Relaxed crystal structures

Li2AgF5 (C2/c), relaxed in r2SCAN+rVV10:
{"group": "C2/c", "cell": {"a": 9.761, "b": 5.244, "c": 7.695, "beta": 112.39}, "sites": [["Li", "8f", 0.1257, 0.4907, 0.213], ["Ag", "4a", 0, 0, 0], ["F", "4e", 0, 0.7251, 0.25], ["F", "8f", 0.0887, 0.3138, 0.4565], ["F", "8f", 0.1883, 0.1533, 0.1589]]}

Rb2MnF5 (P4/mmm), relaxed in r2SCAN+rVV10:
{"group": "P4/mmm", "cell": {"a": 5.926, "c": 4.156}, "sites": [["Rb", "2e", 0, 0.5, 0.5], ["Mn", "1a", 0, 0, 0], ["F", "1b", 0, 0, 0.5], ["F", "4j", 0.2218, 0.2218, 0]]}

KBe2F5 (P321), relaxed in r2SCAN+rVV10:
{"group": "P321", "cell": {"a": 4.577, "c": 5.488}, "sites": [["K", "1b", 0, 0, 0.5], ["Be", "2d", "1/3", "2/3", 0.1048], ["F", "2d", "1/3", "2/3", 0.3748], ["F", "3e", 0.3642, 0, 0]]}

C2F (P-3m1), relaxed in r2SCAN+rVV10:
{"group": "P-3m1", "cell": {"a": 2.545, "c": 7.652}, "sites": [["C", "2c", 0, 0, 0.101], ["C", "2d", "1/3", "2/3", 0.1668], ["F", "2d", "1/3", "2/3", 0.3445]]}

SiC2F5 (C2/m), relaxed in r2SCAN+rVV10:
{"group": "C2/m", "cell": {"a": 12.799, "b": 7.384, "c": 24.007, "beta": 90.17}, "sites": [["C", "4i", 0.0532, 0, 0.014], ["C", "4i", 0.2776, 0, 0.0019], ["C", "4i", 0.3878, 0, 0.0011], ["C", "8j", 0.1121, 0.1711, 0.0034], ["C", "8j", 0.2219, 0.1676, 0.0017], ["C", "8j", 0.4432, 0.1676, 0.9999], ["C", "4i", 0.3941, 0, 0.1404], ["Si", "4i", 0.0633, 0, 0.1987], ["Si", "4i", 0.7335, 0, 0.2612], ["Si", "4i", 0.3985, 0, 0.3246], ["Si", "4i", 0.0647, 0, 0.3855], ["Si", "4i", 0.7277, 0, 0.4491], ["F", "4i", 0.0297, 0, 0.0727], ["F", "4i", 0.392, 0, 0.1955], ["F", "4i", 0.4923, 0, 0.123], ["F", "8j", 0.3462, 0.1466, 0.1214], ["F", "4i", 0.0769, 0, 0.2635], ["F", "4i", 0.1731, 0, 0.1708], ["F", "8j", 1.0022, 0.1731, 0.1808], ["F", "4i", 0.722, 0, 0.326], ["F", "4i", 0.8516, 0, 0.2455], ["F", "8j", 0.6804, 0.1715, 0.2358], ["F", "4i", 0.4072, 0, 0.3894], ["F", "4i", 0.5096, 0, 0.2979], ["F", "8j", 0.3381, 0.172, 0.3045], ["F", "4i", 0.0581, 0, 0.4503], ["F", "4i", 0.1816, 0, 0.3672], ["F", "8j", 0.0089, 0.1723, 0.3622], ["F", "4i", 0.7288, 0, 0.5141], ["F", "4i", 0.842, 0, 0.4269], ["F", "8j", 0.669, 0.1731, 0.4288]]}

Si2NF5 (P21), relaxed in r2SCAN+rVV10:
{"group": "P2_1", "cell": {"a": 5.6, "b": 4.92, "c": 15.602, "beta": 89.86}, "sites": [["Si", "2a", 0.8909, 0.2777, 0.0363], ["Si", "2a", 0.6081, 0.7815, 0.038], ["Si", "2a", 0.2506, 0.4974, 0.2493], ["Si", "2a", 0.7511, 0.9963, 0.4174], ["N", "2a", 0.8706, 0.6171, 0.0115], ["N", "2a", 0.6295, 0.1165, 0.0077], ["F", "2a", 0.9139, 0.2387, 0.1366], ["F", "2a", 0.5842, 0.7677, 0.1389], ["F", "2a", 0.3878, 0.2966, 0.1888], ["F", "2a", 0.1116, 0.7083, 0.1933], ["F", "2a", 0.4279, 0.6551, 0.308], ["F", "2a", 0.0753, 0.3284, 0.3059], ["F", "2a", 0.9256, 0.8244, 0.3612], ["F", "2a", 0.5786, 0.159, 0.3581], ["F", "2a", 0.8943, 0.2014, 0.4738], ["F", "2a", 0.6062, 0.8, 0.4766]]}

SiC2F5 (P1), relaxed in r2SCAN+rVV10:
{"group": "P1", "cell": {"a": 4.274, "b": 8.879, "c": 22.809, "alpha": 88.06, "beta": 92.52, "gamma": 76.04}, "sites": [["C", "1a", 0.1645, 0.9963, 0.0129], ["C", "1a", 0.8269, -0.0035, 1.0123], ["C", "1a", 0.2646, 0.1363, 0.0131], ["C", "1a", 0.4004, 0.8547, 0.0136], ["C", "1a", 0.733, 0.8548, 1.0137], ["C", "1a", 0.5863, 0.1368, 1.01], ["C", "1a", 0.0186, 0.2816, 0.025], ["C", "1a", 0.3049, 0.7113, 0.0143], ["C", "1a", 0.9721, 0.7115, 1.0139], ["C", "1a", 0.6849, 0.2853, 0.9981], ["C", "1a", 0.1177, 0.43, 0.0138], ["C", "1a", 0.5404, 0.5699, 0.0133], ["C", "1a", 0.8778, 0.57, 0.0137], ["C", "1a", 0.4398, 0.4304, 0.0109], ["C", "1a", 0.4927, 0.9013, 0.2401], ["C", "1a", 0.3331, 0.942, 0.1775], ["Si", "1a", 0.1911, 0.4534, 0.1924], ["Si", "1a", 0.8104, 0.3052, 0.358], ["Si", "1a", 0.1132, 0.7383, 0.4092], ["Si", "1a", 0.4524, 0.1284, 0.5157], ["Si", "1a", 0.81, 0.48, 0.6267], ["Si", "1a", 0.0791, 0.9171, 0.6727], ["Si", "1a", 0.4108, 0.302, 0.8019], ["Si", "1a", 0.6775, 0.7911, 0.8442], ["F", "1a", -0.0236, 1.2725, 0.0868], ["F", "1a", 0.7246, 0.2944, 0.9363], ["F", "1a", 0.2772, 0.8747, 0.2769], ["F", "1a", 0.5456, -0.0241, 0.1414], ["F", "1a", 0.603, 0.0207, 0.2582], ["F", "1a", 0.2297, 0.8228, 0.1566], ["F", "1a", 0.7369, 0.7756, 0.2399], ["F", "1a", 0.0843, 0.0643, 0.1793], ["F", "1a", 0.3423, 0.5579, 0.2332], ["F", "1a", 0.463, 0.3473, 0.1588], ["F", "1a", 1.0175, 0.3516, 0.2301], ["F", "1a", 0.9382, 0.561, 0.148], ["F", "1a", -0.036, 0.4457, 0.3477], ["F", "1a", 0.0823, 0.1515, 0.3644], ["F", "1a", 0.6152, 0.3281, 0.4147], ["F", "1a", 0.5728, 0.294, 0.3054], ["F", "1a", 0.2827, 0.8436, 0.4461], ["F", "1a", 0.3691, 0.638, 0.3704], ["F", "1a", 0.9765, 0.6313, 0.4516], ["F", "1a", 0.8331, 0.8406, 0.3686], ["F", "1a", 0.6452, 0.2164, 0.5562], ["F", "1a", 0.6898, 1.0338, 0.4725], ["F", "1a", 0.3031, 1.0156, 0.5529], ["F", "1a", 0.1718, 0.2476, 0.4809], ["F", "1a", 0.9688, 0.5982, 0.6584], ["F", "1a", 0.0859, 0.3568, 0.6002], ["F", "1a", 0.6285, 0.3996, 0.6712], ["F", "1a", 0.5672, 0.5662, 0.5763], ["F", "1a", 0.182, 1.0738, 0.6767], ["F", "1a", 0.3874, 0.7807, 0.6733], ["F", "1a", 0.8752, 0.8963, 0.726], ["F", "1a", 0.8665, 0.9179, 0.6152], ["F", "1a", 0.5499, 0.442, 0.8198], ["F", "1a", 0.6913, 0.1682, 0.7826], ["F", "1a", 0.2443, 0.2414, 0.8542], ["F", "1a", 0.1549, 0.3554, 0.7496], ["F", "1a", 0.8429, 0.9083, 0.8751], ["F", "1a", 0.9355, 0.6677, 0.8138], ["F", "1a", 0.5177, 0.707, 0.8913], ["F", "1a", 0.4062, 0.8816, 0.7991]]}

SiC2F5 (P-1), relaxed in r2SCAN+rVV10:
{"group": "P-1", "cell": {"a": 4.3, "b": 8.887, "c": 24.178, "alpha": 76.71, "beta": 88.98, "gamma": 76.33}, "sites": [["C", "2i", 0.166, 0.9917, 0.0129], ["C", "2i", 0.2655, 0.1462, 0.0014], ["C", "2i", 0.4132, 0.8519, 0.0018], ["C", "2i", 0.0252, 0.2865, 0.0004], ["C", "2i", 0.3122, 0.7127, 0.0006], ["C", "2i", 0.1194, 0.4285, -0.0001], ["C", "2i", 0.548, 0.5717, 0.0001], ["C", "2i", 0.8987, 0.5786, 0.5059], ["Si", "2i", 0.9575, 0.7205, 0.1771], ["Si", "2i", 0.5009, 0.2286, 0.1756], ["Si", "2i", 0.7434, 0.3705, 0.3363], ["Si", "2i", 0.2493, 0.8808, 0.3303], ["F", "2i", 0.1198, 0.9533, 0.0731], ["F", "2i", 0.0878, 0.6717, 0.5134], ["F", "2i", 0.7372, 0.5467, 0.553], ["F", "2i", 0.6935, 0.6544, 0.4624], ["F", "2i", 0.3222, 0.717, 0.1765], ["F", "2i", 0.7672, 0.8947, 0.1751], ["F", "2i", 0.8934, 0.6074, 0.2336], ["F", "2i", 0.8654, 0.6655, 0.1242], ["F", "2i", 0.8663, 0.2246, 0.1752], ["F", "2i", 0.314, 0.403, 0.1743], ["F", "2i", 0.4347, 0.112, 0.2308], ["F", "2i", 0.4105, 0.184, 0.1204], ["F", "2i", 0.1088, 0.3665, 0.3366], ["F", "2i", 0.5615, 0.5395, 0.3429], ["F", "2i", 0.6828, 0.2407, 0.3879], ["F", "2i", 0.6445, 0.342, 0.2785], ["F", "2i", 0.6154, 0.8744, 0.3319], ["F", "2i", 0.0629, 0.0575, 0.3249], ["F", "2i", 0.1709, 0.7762, 0.3873], ["F", "2i", 0.1696, 0.8228, 0.2773]]}

SiC2F5 (P-1), relaxed in r2SCAN+rVV10:
{"group": "P-1", "cell": {"a": 4.265, "b": 8.859, "c": 24.451, "alpha": 81.21, "beta": 92.98, "gamma": 76.05}, "sites": [["C", "2i", 0.1695, 0.9933, 0.0129], ["C", "2i", 0.2664, 0.1455, 0.0023], ["C", "2i", 0.4123, 0.8529, 0.0009], ["C", "2i", 0.0259, 0.2862, 0.0012], ["C", "2i", 0.3118, 0.7135, -0.0006], ["C", "2i", 0.1197, 0.4282, 0.0002], ["C", "2i", 0.5476, 0.5719, -0.0005], ["C", "2i", 0.5216, 0.0847, 0.4922], ["Si", "2i", 0.1834, 0.4365, 0.1601], ["Si", "2i", 0.4729, 0.904, 0.2028], ["Si", "2i", 0.8523, 0.2105, 0.3227], ["Si", "2i", 0.1244, 0.6728, 0.3714], ["F", "2i", 0.1412, 0.9625, 0.0713], ["F", "2i", 0.2345, 0.189, 0.4821], ["F", "2i", 0.69, 0.1191, 0.5339], ["F", "2i", 0.6817, 0.0942, 0.447], ["F", "2i", 0.9663, 0.5519, 0.3477], ["F", "2i", 0.8557, 0.7995, 0.392], ["F", "2i", 0.2961, 0.756, 0.3254], ["F", "2i", 0.3797, 0.5839, 0.421], ["F", "2i", 0.6952, 0.0893, 0.2989], ["F", "2i", 0.5854, 0.3293, 0.3469], ["F", "2i", 0.004, 0.3033, 0.2762], ["F", "2i", 0.1268, 0.1194, 0.369], ["F", "2i", 0.3126, 0.7814, 0.1808], ["F", "2i", 0.2076, 0.0264, 0.226], ["F", "2i", 0.6245, 0.9931, 0.1553], ["F", "2i", 0.7458, 0.8153, 0.2498], ["F", "2i", 0.0245, 0.3204, 0.1334], ["F", "2i", 0.9196, 0.5534, 0.1855], ["F", "2i", 0.335, 0.5318, 0.1143], ["F", "2i", 0.4609, 0.3409, 0.2053]]}

SiC2F5 (P1), relaxed in r2SCAN+rVV10:
{"group": "P1", "cell": {"a": 4.3, "b": 8.89, "c": 23.985, "alpha": 75.93, "beta": 91.89, "gamma": 76.3}, "sites": [["C", "1a", 0.167, 0.9915, 0.0134], ["C", "1a", 0.8267, 0.0104, 0.9871], ["C", "1a", 0.2629, 0.1469, 0.0018], ["C", "1a", 0.4106, 0.8526, 0.0022], ["C", "1a", 0.731, 0.8547, 0.999], ["C", "1a", 0.5834, 0.1489, 0.9989], ["C", "1a", 0.0224, 0.2871, 0.0012], ["C", "1a", 0.3096, 0.7131, 0.0014], ["C", "1a", 0.9718, 0.714, 1.0004], ["C", "1a", 0.6847, 0.2877, 1.0005], ["C", "1a", 0.1169, 0.4285, 0.0015], ["C", "1a", 0.5455, 0.5717, 0.0015], ["C", "1a", 0.878, 0.5716, 0.0015], ["C", "1a", 0.4496, 0.4283, 0.0016], ["C", "1a", 0.7236, 0.81, 0.8294], ["C", "1a", 0.9313, 0.6431, 0.8283], ["Si", "1a", 1.0159, 0.7092, 0.18], ["Si", "1a", 0.5429, 0.2127, 0.1801], ["Si", "1a", 0.8638, 0.3494, 0.3391], ["Si", "1a", 0.3624, 0.8496, 0.3381], ["Si", "1a", 0.6948, -0.0153, 0.497], ["Si", "1a", 0.2041, 0.4863, 0.4977], ["Si", "1a", 0.5498, 0.619, 0.6583], ["Si", "1a", 1.0243, 0.1195, 0.6545], ["F", "1a", 0.141, 0.9483, 0.0745], ["F", "1a", 0.8514, 0.0541, 0.9264], ["F", "1a", 0.908, 0.9096, 0.8305], ["F", "1a", 0.7479, 0.5411, 0.8299], ["F", "1a", 0.5639, 0.7965, 0.8764], ["F", "1a", 1.0797, 0.6548, 0.7801], ["F", "1a", 0.5133, 0.8682, 0.7827], ["F", "1a", 1.1501, 0.5866, 0.874], ["F", "1a", 0.3809, 0.7048, 0.1797], ["F", "1a", 0.8251, 0.8833, 0.1783], ["F", "1a", 0.9698, 0.591, 0.2372], ["F", "1a", 0.9068, 0.6589, 0.1261], ["F", "1a", 0.9083, 0.2083, 0.1792], ["F", "1a", 0.3573, 0.3872, 0.1793], ["F", "1a", 0.4942, 0.0921, 0.2362], ["F", "1a", 0.4322, 0.1735, 0.124], ["F", "1a", 0.2294, 0.3436, 0.3391], ["F", "1a", 0.6727, 0.5215, 0.3397], ["F", "1a", 0.8158, 0.2264, 0.3948], ["F", "1a", 0.7547, 0.3083, 0.2831], ["F", "1a", 0.7285, 0.8429, 0.3383], ["F", "1a", 0.1732, 0.0229, 0.3378], ["F", "1a", 0.3115, 0.7285, 0.394], ["F", "1a", 0.2539, 0.8082, 0.2821], ["F", "1a", 1.0604, -0.0212, 0.4968], ["F", "1a", 0.5039, 0.1579, 0.4964], ["F", "1a", 0.6449, 0.8642, 0.5531], ["F", "1a", 0.5866, 0.9415, 0.4414], ["F", "1a", 0.5699, 0.4803, 0.4976], ["F", "1a", 1.0146, 0.6588, 0.4982], ["F", "1a", 0.1565, 0.3638, 0.5535], ["F", "1a", 1.094, 0.4455, 0.4417], ["F", "1a", 0.9152, 0.615, 0.6579], ["F", "1a", 0.3663, 0.7904, 0.6615], ["F", "1a", 0.5069, 0.4933, 0.7133], ["F", "1a", 0.435, 0.5849, 0.6013], ["F", "1a", 0.3898, 0.1151, 0.6561], ["F", "1a", 0.8364, 0.2935, 0.6538], ["F", "1a", 0.9678, 0, 0.71], ["F", "1a", 0.9232, 0.0765, 0.5984]]}

KBe2F5 (C2), relaxed in r2SCAN+rVV10:
{"group": "C2", "cell": {"a": 8.019, "b": 4.31, "c": 5.78, "beta": 95.94}, "sites": [["K", "2b", 0, 0.903, 0.5], ["Be", "4c", 0.6655, 0.9932, 0.0947], ["F", "4c", 0.6612, 0.8773, 0.3356], ["F", "4c", 0.8113, 0.2335, 0.0878], ["F", "2a", 0, 0.669, 0]]}

SiC2F5 (P-1), relaxed in r2SCAN:
{"group": "P-1", "cell": {"a": 4.273, "b": 8.876, "c": 25.946, "alpha": 80.05, "beta": 93.39, "gamma": 76.07}, "sites": [["C", "2i", 0.1707, 0.9926, 0.0122], ["C", "2i", 0.2664, 0.1457, 0.0019], ["C", "2i", 0.4127, 0.8526, 0.001], ["C", "2i", 0.0258, 0.2863, 0.0009], ["C", "2i", 0.312, 0.7133, 0.9997], ["C", "2i", 0.1197, 0.4282, 0.0002], ["C", "2i", 0.5476, 0.5718, 0.9997], ["C", "2i", 0.5192, 0.0851, 0.4914], ["Si", "2i", 0.1685, 0.432, 0.1591], ["Si", "2i", 0.4548, 0.9011, 0.205], ["Si", "2i", 0.8424, 0.2067, 0.3225], ["Si", "2i", 0.1214, 0.6702, 0.3733], ["F", "2i", 0.1484, 0.9587, 0.0675], ["F", "2i", 0.2302, 0.1882, 0.4804], ["F", "2i", 0.686, 0.1232, 0.53], ["F", "2i", 0.6771, 0.0928, 0.4487], ["F", "2i", 0.9597, 0.5504, 0.3517], ["F", "2i", 0.8583, 0.7943, 0.3938], ["F", "2i", 0.2799, 0.7573, 0.3286], ["F", "2i", 0.3867, 0.5792, 0.4194], ["F", "2i", 0.6873, 0.086, 0.3001], ["F", "2i", 0.5754, 0.3244, 0.3447], ["F", "2i", -0.0092, 0.3012, 0.2782], ["F", "2i", 0.1158, 0.1147, 0.3673], ["F", "2i", 0.2918, 0.7833, 0.1824], ["F", "2i", 0.1935, 0.0199, 0.2279], ["F", "2i", 0.6027, 0.9955, 0.1606], ["F", "2i", 0.7287, 0.8062, 0.2494], ["F", "2i", 0.0108, 0.3145, 0.1352], ["F", "2i", 0.9044, 0.5495, 0.1818], ["F", "2i", 0.3174, 0.5262, 0.1148], ["F", "2i", 0.444, 0.3376, 0.2033]]}
